Relaxed structures from a DFT study of a Si vacancy near the interface of SiO2 on Si(110)

They can include metastable forms and reference structures, such as a clean host or a free molecule. Learned potentials proposed many of the starting structures, and made any amorphous part.

A periodic cell (H12O146Si303, charge +2), relaxed in HSE06:
461
Lattice="10.8886 11.5491 0 -10.8886 11.5491 0 -0.1241 0.8352 31.0585" pbc="T T T"
Si 1.533 4.094 0.55
Si 1.523 15.64 0.54
Si -9.373 11.864 0.648
Si 1.508 11.864 0.641
Si 2.875 6.046 0.7
Si -2.928 6.086 0.653
Si 1.448 7.898 0.696
Si -8.161 9.864 0.737
Si 2.729 9.869 0.737
Si -2.963 13.716 0.657
Si 7.931 13.715 0.653
Si -2.936 17.637 0.664
Si 2.865 17.594 0.688
Si 1.439 19.446 0.694
Si -2.828 9.929 0.819
Si 8.058 9.933 0.822
Si 2.91 13.749 0.789
Si -7.969 13.751 0.796
Si -4.204 8.035 0.873
Si 6.681 8.04 0.879
Si -4.262 11.765 0.856
Si 6.625 11.769 0.856
Si -4.21 15.687 0.916
Si 6.678 15.686 0.871
Si 0.034 4.119 2.446
Si 0.026 15.668 2.441
Si 0.018 0.302 2.516
Si -1.378 2.204 2.454
Si -1.365 6.041 2.461
Si 0.009 11.849 2.512
Si -1.386 13.753 2.459
Si -1.372 17.59 2.47
Si -0.002 7.957 2.568
Si -1.343 9.907 2.627
Si -0.009 19.508 2.569
Si -1.343 21.461 2.628
Si 4.08 6.038 2.724
Si -6.892 9.881 2.72
Si 3.995 9.886 2.72
Si 4.071 17.588 2.708
Si -5.507 7.991 2.791
Si 5.381 7.997 2.799
Si -5.541 11.797 2.789
Si 5.345 11.802 2.786
Si -6.822 13.759 2.818
Si 4.059 13.76 2.806
Si 5.405 15.672 2.801
Si -5.479 15.672 2.86
Si 1.292 4.128 4.484
Si -2.694 6.042 4.464
Si 1.305 7.961 4.545
Si -9.587 11.834 4.524
Si 1.291 11.835 4.518
Si -2.708 13.747 4.471
Si 8.191 13.748 4.46
Si 1.286 15.678 4.475
Si -2.704 17.593 4.477
Si 1.296 19.511 4.543
Si 2.661 6.04 4.575
Si -4.055 7.968 4.606
Si 6.834 7.977 4.614
Si -8.256 9.896 4.597
Si -2.7 9.895 4.562
Si 2.631 9.899 4.597
Si 8.188 9.906 4.563
Si -4.064 11.815 4.591
Si 6.825 11.823 4.586
Si -8.247 13.761 4.637
Si 2.632 13.758 4.625
Si 6.843 15.673 4.61
Si 2.652 17.593 4.562
Si -4.045 15.673 4.688
Si -1.384 2.199 6.424
Si -0.034 4.127 6.43
Si -1.386 6.049 6.431
Si -1.392 13.751 6.428
Si -0.04 15.676 6.426
Si -1.394 17.596 6.436
Si -0.022 0.285 6.468
Si 4.068 6.042 6.48
Si -5.463 7.969 6.491
Si -0.021 7.958 6.483
Si 5.421 7.975 6.496
Si -6.834 9.892 6.477
Si -1.372 9.89 6.494
Si 4.054 9.906 6.476
Si -5.468 11.823 6.482
Si -0.041 11.825 6.462
Si 5.425 11.829 6.479
Si -6.821 13.755 6.513
Si 4.06 13.754 6.489
Si 5.433 15.673 6.491
Si 4.061 17.592 6.455
Si -0.04 19.517 6.48
Si -1.372 21.454 6.495
Si -5.453 15.674 6.602
Si 8.135 13.75 8.347
Si 1.351 15.675 8.337
Si 1.341 4.126 8.361
Si -2.758 6.049 8.352
Si 2.727 6.028 8.402
Si -4.119 7.969 8.416
Si 1.362 7.964 8.401
Si 6.767 7.984 8.419
Si -8.184 9.898 8.409
Si -2.76 9.892 8.389
Si 2.704 9.898 8.409
Si 8.128 9.903 8.389
Si -9.528 11.832 8.391
Si -4.117 11.814 8.399
Si 1.345 11.832 8.37
Si 6.773 11.829 8.398
Si -2.774 13.747 8.353
Si -8.166 13.77 8.422
Si 2.709 13.751 8.404
Si 6.777 15.673 8.406
Si -2.778 17.603 8.358
Si 2.714 17.596 8.382
Si 1.347 19.512 8.381
Si -4.112 15.673 8.591
Si -1.364 13.767 10.224
Si -1.365 17.586 10.226
Si -1.391 2.198 10.264
Si -0.036 4.128 10.27
Si -1.393 6.055 10.267
Si -5.465 7.974 10.344
Si -0.023 7.971 10.303
Si 5.408 7.982 10.334
Si -6.836 9.886 10.338
Si -1.388 9.892 10.292
Si 4.052 9.908 10.337
Si -10.918 11.823 10.29
Si -5.485 11.815 10.304
Si -0.013 11.796 10.308
Si 5.42 11.823 10.317
Si 4.063 13.75 10.321
Si 0.011 15.678 10.276
Si 5.423 15.673 10.324
Si 4.068 17.598 10.306
Si -0.005 19.548 10.324
Si -1.387 21.448 10.293
Si 4.071 6.046 10.361
Si -6.824 13.752 10.375
Si -5.454 15.671 10.612
Si 1.314 4.133 12.194
Si -2.739 6.053 12.194
Si 2.652 6.077 12.212
Si 1.308 8 12.244
Si -2.707 9.872 12.229
Si 8.183 9.92 12.229
Si -9.586 11.791 12.225
Si -4.146 11.767 12.223
Si 1.341 11.82 12.229
Si 6.783 11.819 12.225
Si -2.571 13.477 12.188
Si -8.258 13.724 12.215
Si 2.695 13.744 12.227
Si 8.145 13.746 12.188
Si 1.361 15.683 12.196
Si 6.789 15.676 12.231
Si 2.717 17.607 12.222
Si -2.562 17.879 12.194
Si -4.108 7.976 12.271
Si 6.74 8.028 12.273
Si -8.188 9.902 12.265
Si 2.699 9.897 12.264
Si 1.349 19.521 12.25
Si -5.45 15.665 13.784
Si 4.095 6.063 14.047
Si -6.804 13.743 14.034
Si -1.372 2.192 14.087
Si -0.035 4.125 14.114
Si -1.394 6.061 14.111
Si -5.482 11.818 14.149
Si -0.005 11.789 14.149
Si 5.425 11.821 14.14
Si 4.081 13.732 14.116
Si -1.338 13.754 14.134
Si 0.01 15.676 14.107
Si 5.418 15.663 14.142
Si 4.095 17.62 14.126
Si -5.462 7.996 14.207
Si -0.025 7.974 14.181
Si 5.405 7.999 14.218
Si -6.853 9.893 14.214
Si -1.395 9.887 14.174
Si 4.034 9.913 14.212
Si -1.36 17.602 14.158
Si 0.003 19.554 14.178
Si -1.394 21.442 14.176
Si -0.027 23.367 14.158
Si -4.105 15.645 15.782
Si 1.466 4.107 15.925
Si 1.49 15.656 15.938
Si -2.817 6.053 15.975
Si 2.736 6.05 15.97
Si 8.072 9.909 16.049
Si -4.103 11.848 16.04
Si 6.784 11.858 16.047
Si -8.087 13.737 16.004
Si -2.698 13.754 16.017
Si 8.211 13.751 16.015
Si 6.789 15.642 16.042
Si -2.838 17.605 15.967
Si 2.731 17.621 16.02
Si 1.314 7.962 16.124
Si -2.814 9.901 16.05
Si -9.537 11.858 16.069
Si 1.336 11.853 16.095
Si 2.79 13.711 16.055
Si -4.186 7.984 16.194
Si 6.697 7.996 16.193
Si -8.211 9.903 16.164
Si 2.672 9.896 16.159
Si 1.31 19.516 16.156
Si 0.186 4.195 17.832
Si -1.377 5.936 17.782
Si -5.414 15.657 17.798
Si 0.189 15.747 17.822
Si -1.374 17.487 17.77
Si -1.241 2.335 17.904
Si 4.05 5.968 17.901
Si -1.464 9.961 17.947
Si -6.737 13.738 17.932
Si -1.239 13.891 17.911
Si -1.459 21.528 17.938
Si -0.196 7.956 17.977
Si -5.424 11.79 17.986
Si -0.048 11.824 18.016
Si 5.462 11.793 17.993
Si 4.132 13.73 18.003
Si 5.47 15.654 18
Si 4.038 17.523 17.965
Si -0.218 19.516 17.979
Si -0.023 23.386 18.009
Si -5.611 7.933 18.165
Si 5.267 7.935 18.162
Si -6.898 9.975 18.16
Si 3.983 9.982 18.154
O -2.282 5.507 19.095
H -7.632 13.829 19.12
O 8.615 14.312 19.112
O -4.433 15.678 19.119
O -2.225 17.072 19.12
H 3.218 13.738 19.181
O -2.206 14.323 19.169
O 0.995 4.335 19.27
O 3.152 5.826 19.261
O -2.34 10.096 19.337
O 8.566 10.128 19.333
O -4.442 11.701 19.297
O 6.438 11.697 19.307
O 0.998 15.89 19.259
O 3.098 17.465 19.304
O -10.013 11.62 19.364
O 0.86 11.633 19.37
O 6.394 15.674 19.366
O -7.755 10.308 19.533
O 3.116 10.308 19.523
O -4.816 7.656 19.591
O 6.055 7.656 19.591
Si -2.912 4.138 19.694
Si -2.911 15.703 19.654
Si 1.936 5.302 20.176
Si -3.452 10.84 20.243
Si 7.445 10.851 20.244
Si 1.899 16.868 20.196
Si 0.309 7.914 20.261
Si -9.127 10.669 20.338
Si 1.753 10.681 20.338
Si 0.274 19.465 20.272
O 1.123 6.584 20.717
O 1.042 9.285 20.705
O 1.034 18.111 20.75
O 1.056 20.815 20.693
H -1.009 7.884 20.915
H -1.046 19.489 20.923
Si -4.781 8.174 21.121
Si 6.101 8.182 21.12
O -4.231 9.693 21.064
O 6.679 9.689 21.059
O -2.573 4.129 21.242
O -2.76 15.73 21.232
O -2.812 11.88 21.293
O 8.081 11.894 21.293
O 2.492 4.492 21.438
O 2.476 16.05 21.444
O -8.974 11.453 21.725
O 1.922 11.468 21.721
O -6.257 8.214 21.793
O 4.624 8.242 21.788
O -3.898 7.202 22.083
O -3.921 18.754 22.09
O -7.836 13.632 22.348
O -5.958 15.484 22.34
O 4.927 15.508 22.337
O 3.061 13.644 22.351
Si -7.554 15.211 22.511
Si 3.334 15.226 22.513
Si -2.167 4.595 22.715
Si -2.232 16.139 22.689
O -1.704 6.152 22.791
Si -3.201 12.354 22.793
Si 7.688 12.376 22.789
O -4.278 13.545 22.791
O 6.6 13.558 22.779
O -1.737 17.687 22.784
Si -8.84 12.514 22.938
Si 2.049 12.529 22.934
O -1.005 15.213 23.146
O -0.946 3.704 23.248
Si -2.786 7.26 23.281
Si -2.8 18.811 23.281
O 0.679 1.673 23.424
Si -6.442 8.329 23.401
Si 4.442 8.348 23.397
O -2.472 8.852 23.443
O 0.677 13.245 23.404
Si -4.83 14.937 23.379
Si 6.065 14.959 23.364
O -2.478 20.403 23.435
O -3.901 11.132 23.545
O 7.001 11.148 23.544
O -3.545 4.384 23.556
O -1.871 12.768 23.579
O 9.011 12.813 23.575
O -3.563 15.921 23.597
O -7.668 9.29 23.763
O 3.214 9.305 23.763
Si -0.718 13.827 23.94
Si -0.7 2.279 23.977
O 2.919 4.035 24.038
O 4.094 6.879 23.997
O -5.058 8.887 24.04
O 5.825 8.909 24.035
O 2.923 15.591 24.043
O 4.093 18.412 24.004
Si -3.661 9.694 24.195
Si 7.229 9.706 24.189
O -8.224 11.77 24.237
O 2.652 11.783 24.239
O 0.789 10.057 24.626
O 0.795 21.597 24.619
H 0.376 9.195 24.672
H 0.38 20.736 24.671
O -3.045 6.836 24.842
Si -8.5 10.259 24.758
Si 2.383 10.271 24.76
O -5.576 14.792 24.816
O 5.331 14.822 24.809
O -3.05 18.4 24.846
Si -7.015 15.336 25.332
Si 3.885 15.341 25.332
Si 3.597 6.696 25.531
O -0.795 14.116 25.539
Si 3.595 18.242 25.539
O -0.778 2.529 25.582
O 1.996 6.953 25.649
O -3.283 9.928 25.744
O 7.607 9.935 25.739
O 1.995 18.506 25.654
O -0.598 7.149 25.947
O -0.602 18.712 25.948
O -1.82 4.877 26.141
O 3.994 5.225 26.07
Si -2.077 6.47 26.091
O -1.826 16.444 26.143
O 3.988 16.772 26.085
Si -2.082 18.035 26.095
O -8.007 10.021 26.286
O 2.881 10.029 26.287
H -4.202 12.257 26.283
H 6.677 12.26 26.277
O -7.654 14.234 26.306
O 3.256 14.224 26.299
O -6.526 7.832 26.375
O 4.359 7.834 26.374
Si 0.811 7.031 26.741
Si -1.426 14.998 26.74
Si 0.807 18.587 26.743
Si -1.421 3.437 26.757
Si -4.103 10.885 26.778
Si 6.783 10.889 26.774
O -5.562 10.26 26.964
O 5.328 10.257 26.965
Si -6.805 9.268 27.065
Si 4.081 9.271 27.065
O -2.763 7.03 27.439
O -2.746 14.361 27.44
O 8.141 14.351 27.443
O -2.764 18.589 27.448
O -9.503 12.843 27.619
O 1.389 12.841 27.608
O 0.896 5.761 27.705
O 1.021 8.301 27.701
Si -8.233 13.827 27.743
Si 2.661 13.824 27.732
O 0.887 17.315 27.704
O 1.019 19.855 27.706
O -0.396 3.589 28.003
O -0.389 15.132 27.978
O -3.385 10.862 28.224
O 7.502 10.872 28.22
O -1.005 12.014 28.381
O 9.881 12.021 28.392
O 2.187 3.623 28.517
O -1.186 9.416 28.54
O 2.189 15.174 28.498
O -1.191 20.971 28.534
Si 0.808 4.457 28.623
O -7.017 8.896 28.629
O 3.869 8.899 28.63
O -7.126 13.046 28.629
O 3.762 13.044 28.627
Si 0.808 16.002 28.609
O -3.503 4.954 28.747
O -3.518 16.508 28.747
Si -3.474 6.55 28.799
Si -10.333 12.112 28.79
Si 0.559 12.108 28.778
Si -3.425 14.913 28.803
Si 7.463 14.908 28.804
Si -3.478 18.103 28.805
O -4.983 7.132 28.885
Si 0.376 9.171 28.879
Si -1.946 10.797 28.9
Si 8.938 10.802 28.9
O -4.94 14.389 28.898
O 5.943 14.396 28.896
O -4.984 18.69 28.891
Si 0.369 20.725 28.881
O 1.129 10.603 28.957
O 1.124 22.155 28.965
Si -6.131 7.99 29.64
Si 4.756 7.998 29.644
Si -6.077 13.607 29.716
Si 4.809 13.611 29.713
O -2.602 6.989 30.108
O -2.579 14.487 30.133
O 8.31 14.471 30.128
O -2.609 18.53 30.119
O 0.575 4.851 30.176
O -10.2 12.868 30.218
O 0.687 12.864 30.208
O 0.569 16.387 30.164
O 0.502 8.497 30.34
O 0.486 20.05 30.342
O 3.752 18.552 30.443
O 3.757 7.007 30.451
O -2.061 10.883 30.505
O 8.821 10.879 30.505
O -5.368 12.441 30.582
O 5.521 12.448 30.58
O -5.38 8.982 30.668
O 5.506 8.991 30.673
H -7.337 10.699 30.661
H 3.553 10.71 30.66
O -6.881 14.575 30.732
O 3.999 14.578 30.726
H 5.585 16.575 30.806
H -5.334 16.579 30.878

A periodic cell (H12O146Si303, charge +1, net moment 1 μB), relaxed in HSE06:
461
Lattice="10.8886 11.5491 0 -10.8886 11.5491 0 -0.1241 0.8352 31.0585" pbc="T T T"
Si 1.522 15.641 0.542
Si 1.533 4.095 0.554
Si 1.507 11.866 0.648
Si 2.877 6.046 0.706
Si -2.927 6.088 0.657
Si 1.45 7.898 0.703
Si -8.16 9.864 0.745
Si 2.729 9.87 0.745
Si -9.372 11.865 0.656
Si -2.962 13.719 0.665
Si 7.933 13.715 0.659
Si -2.937 17.639 0.672
Si 2.865 17.594 0.692
Si 1.438 19.446 0.701
Si -2.827 9.931 0.824
Si 8.058 9.934 0.827
Si -7.967 13.752 0.803
Si 2.91 13.75 0.793
Si -4.204 8.037 0.877
Si 6.679 8.042 0.885
Si -4.262 11.768 0.862
Si 6.625 11.771 0.86
Si -4.209 15.689 0.934
Si 6.679 15.688 0.874
Si 0.027 15.671 2.446
Si 0.019 0.302 2.523
Si -1.376 2.204 2.458
Si 0.036 4.12 2.45
Si -1.363 6.042 2.464
Si 0.009 11.852 2.519
Si -1.386 13.757 2.468
Si -1.375 17.591 2.48
Si 0 7.958 2.573
Si -1.342 9.908 2.632
Si -0.01 19.508 2.575
Si -1.343 21.462 2.633
Si 4.081 6.037 2.731
Si -6.891 9.882 2.727
Si 3.996 9.887 2.728
Si 4.071 17.588 2.712
Si -5.507 7.992 2.794
Si 5.382 7.996 2.807
Si -5.539 11.8 2.795
Si 5.346 11.802 2.79
Si -6.82 13.762 2.826
Si 4.059 13.76 2.81
Si 5.406 15.673 2.804
Si -5.474 15.674 2.884
Si 1.293 4.129 4.488
Si -2.693 6.044 4.467
Si -9.585 11.836 4.532
Si 1.291 11.837 4.526
Si 8.192 13.748 4.465
Si -2.705 13.754 4.483
Si 1.286 15.68 4.481
Si -2.702 17.592 4.494
Si 2.665 6.039 4.585
Si -4.052 7.971 4.609
Si 1.308 7.96 4.552
Si 6.834 7.975 4.624
Si -8.255 9.896 4.604
Si -2.699 9.898 4.567
Si 2.632 9.9 4.606
Si 8.189 9.904 4.57
Si -4.06 11.821 4.597
Si 6.826 11.822 4.59
Si -8.243 13.764 4.646
Si 2.633 13.76 4.629
Si 6.845 15.673 4.612
Si 2.653 17.595 4.567
Si 1.293 19.511 4.551
Si -4.048 15.675 4.722
Si -1.382 2.197 6.428
Si -0.033 4.127 6.433
Si -1.384 6.051 6.434
Si -1.395 13.758 6.443
Si -0.038 15.68 6.434
Si -0.023 0.281 6.474
Si 4.07 6.039 6.493
Si -5.461 7.973 6.493
Si -0.018 7.96 6.489
Si 5.426 7.97 6.511
Si -6.826 9.902 6.479
Si -1.37 9.892 6.499
Si 4.059 9.902 6.483
Si -5.463 11.832 6.486
Si -0.042 11.831 6.471
Si 5.427 11.827 6.484
Si -6.819 13.763 6.525
Si 4.064 13.754 6.492
Si 5.435 15.675 6.492
Si -1.401 17.593 6.46
Si 4.064 17.595 6.458
Si -0.04 19.514 6.491
Si -1.374 21.451 6.502
Si -5.443 15.676 6.656
Si 8.134 13.747 8.349
Si 1.355 15.679 8.344
Si 1.341 4.127 8.362
Si 2.734 6.025 8.416
Si -2.758 6.052 8.353
Si -4.117 7.973 8.418
Si 1.368 7.962 8.405
Si 6.769 7.97 8.435
Si -8.175 9.904 8.406
Si -2.762 9.899 8.392
Si 2.711 9.896 8.416
Si 8.128 9.892 8.399
Si -9.529 11.833 8.394
Si -4.116 11.824 8.406
Si 1.354 11.832 8.372
Si 6.776 11.822 8.402
Si -8.17 13.768 8.43
Si -2.778 13.759 8.373
Si 2.713 13.754 8.406
Si 6.779 15.673 8.407
Si -2.765 17.593 8.402
Si 2.717 17.604 8.382
Si 1.358 19.526 8.386
Si -4.124 15.679 8.675
Si -1.344 13.776 10.225
Si -1.389 2.196 10.265
Si -0.039 4.128 10.269
Si -1.392 6.058 10.266
Si -5.466 7.979 10.344
Si -0.025 7.977 10.301
Si -6.832 9.895 10.339
Si -1.385 9.9 10.291
Si 4.066 9.896 10.341
Si -5.49 11.828 10.307
Si -0.004 11.801 10.309
Si 5.424 11.819 10.321
Si 4.069 13.747 10.322
Si 0.007 15.704 10.273
Si 5.424 15.675 10.324
Si -1.362 17.618 10.276
Si 4.07 17.6 10.307
Si 0.005 19.538 10.313
Si -1.383 21.438 10.299
Si -0.037 23.363 10.288
Si 4.076 6.036 10.373
Si 5.423 7.969 10.362
Si -6.837 13.762 10.38
Si -5.461 15.657 10.762
Si 1.313 4.132 12.192
Si -2.741 6.06 12.191
Si 2.642 6.083 12.208
Si 1.305 8.006 12.24
Si -2.707 9.886 12.227
Si 8.17 9.896 12.228
Si -9.598 11.783 12.224
Si -4.143 11.786 12.222
Si 1.353 11.82 12.227
Si 6.798 11.81 12.222
Si -2.539 13.472 12.188
Si -8.277 13.709 12.213
Si 8.142 13.745 12.186
Si 2.697 13.75 12.225
Si 1.359 15.685 12.194
Si 6.793 15.678 12.228
Si -2.683 17.649 12.199
Si 2.715 17.61 12.221
Si 1.351 19.528 12.246
Si -4.105 7.985 12.268
Si 6.798 7.98 12.271
Si -8.188 9.902 12.263
Si 2.706 9.896 12.261
Si -5.461 15.653 13.63
Si 4.099 6.056 14.029
Si -6.817 13.752 14.024
Si -1.371 2.189 14.082
Si -0.039 4.124 14.109
Si -1.394 6.063 14.107
Si -5.486 11.829 14.143
Si 0.005 11.791 14.145
Si 5.431 11.816 14.13
Si 4.089 13.729 14.11
Si -1.317 13.761 14.135
Si 0.008 15.7 14.108
Si 5.42 15.664 14.137
Si -1.359 17.63 14.113
Si 4.099 17.622 14.121
Si -5.463 8.001 14.202
Si -0.028 7.978 14.175
Si 5.421 7.986 14.187
Si -6.849 9.901 14.21
Si -1.392 9.895 14.171
Si 4.049 9.9 14.204
Si 0.008 19.543 14.178
Si -1.393 21.431 14.167
Si -0.036 23.357 14.157
Si -4.111 15.65 15.678
Si 1.465 4.107 15.917
Si 1.499 15.657 15.925
Si -2.826 17.596 15.932
Si 2.74 6.046 15.952
Si -2.818 6.055 15.969
Si -2.815 9.908 16.044
Si 8.07 9.898 16.04
Si 6.786 11.85 16.04
Si -4.103 11.856 16.031
Si -8.093 13.734 15.992
Si 2.797 13.713 16.048
Si 8.209 13.746 16.009
Si -2.703 13.767 15.999
Si 6.792 15.641 16.036
Si 2.736 17.626 16.015
Si 1.32 7.959 16.11
Si 2.681 9.892 16.147
Si -9.538 11.858 16.062
Si 1.348 11.85 16.087
Si 1.32 19.525 16.143
Si -4.185 7.988 16.188
Si 6.697 7.981 16.177
Si -8.204 9.908 16.163
Si -5.399 15.656 17.713
Si -1.374 17.483 17.746
Si 0.185 4.193 17.821
Si -1.376 5.936 17.773
Si 0.196 15.75 17.802
Si -1.241 2.332 17.895
Si 4.058 5.957 17.877
Si -1.46 9.965 17.937
Si -6.728 13.747 17.909
Si -1.237 13.897 17.893
Si -1.461 21.524 17.928
Si -0.194 7.957 17.96
Si -5.419 11.797 17.979
Si -0.044 11.829 18
Si 5.463 11.788 17.985
Si 4.138 13.727 17.996
Si 5.474 15.654 17.992
Si 4.042 17.523 17.957
Si -0.216 19.513 17.958
Si -0.025 23.382 18
Si 5.268 7.928 18.147
Si 3.983 9.975 18.146
Si -5.609 7.936 18.158
Si -6.892 9.983 18.156
O -4.397 15.676 19.022
O -2.276 5.507 19.092
H -7.603 13.858 19.111
O 8.619 14.31 19.109
O -2.194 17.075 19.12
O 3.184 5.775 19.25
H 3.225 13.736 19.175
O -2.172 14.326 19.179
O 1.001 15.889 19.245
O 0.989 4.337 19.262
O -2.332 10.1 19.332
O 8.569 10.122 19.331
O -4.435 11.709 19.293
O 6.438 11.691 19.303
O 3.108 17.46 19.303
O -10.015 11.62 19.36
O 0.858 11.643 19.361
O 6.398 15.675 19.361
O -7.752 10.311 19.533
O 3.111 10.305 19.515
O 6.047 7.649 19.586
O -4.813 7.656 19.587
Si -2.903 15.707 19.623
Si -2.908 4.137 19.685
Si 1.948 5.293 20.158
Si 0.319 7.911 20.239
Si -3.447 10.843 20.233
Si 7.445 10.844 20.236
Si 1.899 16.866 20.183
Si 0.27 19.459 20.249
Si -9.131 10.665 20.328
Si 1.747 10.684 20.324
O 1.16 6.596 20.689
O 1.028 9.292 20.694
O 1.035 18.11 20.737
O 1.053 20.809 20.678
H -0.995 7.856 20.901
H -1.045 19.482 20.91
Si -4.775 8.175 21.113
Si 6.094 8.179 21.11
O -4.226 9.694 21.056
O 6.679 9.683 21.055
O -2.573 4.127 21.236
O -2.819 15.744 21.211
O -2.811 11.877 21.293
O 8.078 11.886 21.291
O 2.477 4.486 21.436
O 2.468 16.049 21.439
O -8.985 11.44 21.725
O 1.917 11.467 21.713
O -6.249 8.214 21.793
O 4.619 8.245 21.784
O -3.893 7.204 22.078
O -3.936 18.75 22.09
O -7.851 13.624 22.345
O 3.053 13.643 22.348
O -5.971 15.472 22.334
O 4.92 15.506 22.332
Si -7.567 15.204 22.505
Si 3.326 15.225 22.505
Si -2.171 4.59 22.709
Si -2.259 16.133 22.662
O -1.704 6.147 22.791
Si -3.207 12.345 22.791
Si 7.68 12.371 22.784
O -4.284 13.537 22.792
O 6.591 13.553 22.772
O -1.752 17.676 22.773
Si -8.853 12.504 22.933
Si 2.039 12.527 22.925
O -1.035 15.194 23.107
O -0.952 3.699 23.249
Si -2.784 7.258 23.278
Si -2.809 18.806 23.274
O 0.666 1.661 23.423
Si -6.436 8.326 23.399
Si 4.437 8.348 23.392
O -2.466 8.849 23.444
O 0.666 13.244 23.394
Si -4.842 14.93 23.372
Si 6.059 14.956 23.356
O -2.484 20.398 23.427
O -3.551 4.38 23.548
O -3.91 11.122 23.541
O 6.992 11.144 23.541
O -1.88 12.754 23.589
O 8.996 12.811 23.579
O -3.578 15.916 23.591
O -7.657 9.292 23.764
O 3.21 9.306 23.76
Si -0.732 13.826 23.925
Si -0.71 2.273 23.976
O 2.909 4.03 24.033
O 4.088 6.88 23.993
O -5.051 8.874 24.045
O 5.82 8.906 24.036
O 2.918 15.59 24.037
O 4.09 18.41 24.002
Si -3.658 9.689 24.194
Si 7.224 9.702 24.182
O -8.235 11.767 24.236
O 2.639 11.783 24.234
O 0.786 10.051 24.631
H 0.396 20.711 24.649
O 0.798 21.578 24.618
H 0.376 9.188 24.668
O -3.044 6.833 24.84
Si -8.498 10.255 24.756
Si 2.379 10.271 24.758
O -5.586 14.786 24.811
O 5.326 14.821 24.803
O -3.052 18.4 24.843
Si -7.024 15.333 25.326
Si 3.879 15.338 25.326
Si 3.592 6.696 25.528
O -0.803 14.131 25.523
Si 3.59 18.241 25.537
O -0.783 2.526 25.582
O 1.991 6.953 25.647
O -3.276 9.928 25.742
O 7.609 9.931 25.732
O 1.99 18.508 25.652
O -0.601 7.149 25.948
O -0.605 18.716 25.95
O -1.821 4.876 26.143
O 3.988 5.223 26.063
Si -2.079 6.469 26.091
O -1.832 16.45 26.147
O 3.981 16.77 26.08
Si -2.086 18.041 26.095
O -8.004 10.021 26.286
O 2.884 10.031 26.284
H -4.2 12.253 26.281
H 6.68 12.254 26.27
O -7.66 14.233 26.304
O 3.253 14.221 26.294
O -6.53 7.828 26.375
O 4.353 7.831 26.374
Si 0.808 7.031 26.742
Si -1.427 15.002 26.736
Si 0.804 18.589 26.744
Si -1.422 3.436 26.758
Si -4.099 10.881 26.776
Si 6.787 10.883 26.768
O -5.557 10.253 26.96
O 5.332 10.252 26.96
Si -6.803 9.266 27.064
Si 4.082 9.27 27.063
O -2.766 7.03 27.438
O 8.141 14.35 27.447
O -2.743 14.363 27.443
O -2.769 18.594 27.449
O -9.502 12.843 27.624
O 1.391 12.841 27.611
O 0.895 5.763 27.706
O 1.021 8.303 27.701
Si -8.233 13.828 27.744
Si 2.662 13.824 27.73
O 0.886 17.317 27.704
O 1.02 19.856 27.708
O -0.394 3.589 28.002
O -0.384 15.131 27.969
O -3.381 10.86 28.222
O 7.506 10.87 28.213
O -1.002 12.013 28.385
O 9.883 12.021 28.397
O 2.188 3.625 28.516
O -1.183 9.416 28.545
O 2.192 15.176 28.492
O -1.188 20.971 28.537
Si 0.809 4.458 28.625
O -7.014 8.896 28.629
O 3.871 8.902 28.629
O -7.122 13.049 28.627
O 3.766 13.046 28.624
Si 0.809 16.002 28.608
O -3.499 4.955 28.747
O -3.519 16.511 28.744
Si -3.474 6.551 28.801
Si -10.331 12.112 28.796
Si 0.561 12.109 28.783
Si -3.423 14.917 28.807
Si 7.465 14.909 28.809
Si -3.48 18.106 28.808
O -4.984 7.131 28.886
Si 0.38 9.171 28.883
Si -1.945 10.797 28.904
Si 8.938 10.802 28.903
O -4.939 14.391 28.9
O 5.943 14.4 28.898
O -4.987 18.692 28.892
Si 0.372 20.725 28.885
O 1.132 10.603 28.957
O 1.127 22.155 28.966
Si -6.13 7.991 29.643
Si 4.755 8.001 29.648
Si -6.075 13.61 29.719
Si 4.809 13.613 29.715
O -2.602 6.991 30.109
O -2.579 14.495 30.138
O 8.311 14.472 30.132
O -2.612 18.53 30.124
O 0.577 4.851 30.177
O -10.197 12.868 30.223
O 0.69 12.864 30.211
O 0.571 16.385 30.163
O 0.508 8.496 30.343
O 0.489 20.05 30.345
O 3.752 18.555 30.445
O 3.754 7.012 30.452
O -2.063 10.884 30.507
O 8.815 10.878 30.505
O -5.365 12.444 30.584
O 5.523 12.45 30.58
O -5.375 8.983 30.666
O 5.507 8.993 30.675
H -7.34 10.699 30.665
H 3.55 10.713 30.665
O -6.884 14.576 30.732
O 3.995 14.579 30.724
H 5.59 16.574 30.807
H -5.339 16.58 30.901
